Relaxed crystal structures

Ca2Sn2AsP3 (C2), relaxed in r2SCAN+rVV10:
{"group": "C2", "cell": {"a": 11.253, "b": 6.906, "c": 6.91, "beta": 126.82}, "sites": [["Ca", "4c", 0.1344, 0, 0.8786], ["Sn", "4c", 0.1274, 0.4891, 0.3813], ["As", "2a", 0, 0.7034, 0], ["P", "2b", 0, 0.2819, 0.5], ["P", "4c", 0.2496, 0.2398, 0.2937]]}

Mg2Ge2AsP3 (C2), relaxed in r2SCAN+rVV10:
{"group": "C2", "cell": {"a": 12.122, "b": 5.784, "c": 5.824, "beta": 118.24}, "sites": [["Mg", "4c", 0.1292, 0, 0.8718], ["Ge", "4c", 0.1264, 0.4884, 0.3812], ["As", "2a", 0, 0.7194, 0], ["P", "2b", 0, 0.2707, 0.5], ["P", "4c", 0.2497, 0.2409, 0.2817]]}

Mg2Sn2SbP3 (C2), relaxed in r2SCAN+rVV10:
{"group": "C2", "cell": {"a": 13.177, "b": 5.996, "c": 6.093, "beta": 116.81}, "sites": [["Mg", "4c", 0.1376, 0, 0.8638], ["Sn", "4c", 0.1279, 0.4647, 0.3899], ["Sb", "2a", 0, 0.7424, 0], ["P", "2b", 0, 0.2253, 0.5], ["P", "4c", 0.2497, 0.2243, 0.26]]}

Mg2Pb2AsP3 (C2), relaxed in r2SCAN+rVV10:
{"group": "C2", "cell": {"a": 13.379, "b": 5.962, "c": 6.02, "beta": 116.63}, "sites": [["Mg", "4c", 0.1297, 0, 0.8704], ["Pb", "4c", 0.125, 0.4903, 0.3775], ["As", "2a", 0, 0.7638, 0], ["P", "2b", 0, 0.2316, 0.5], ["P", "4c", 0.2496, 0.2419, 0.2429]]}
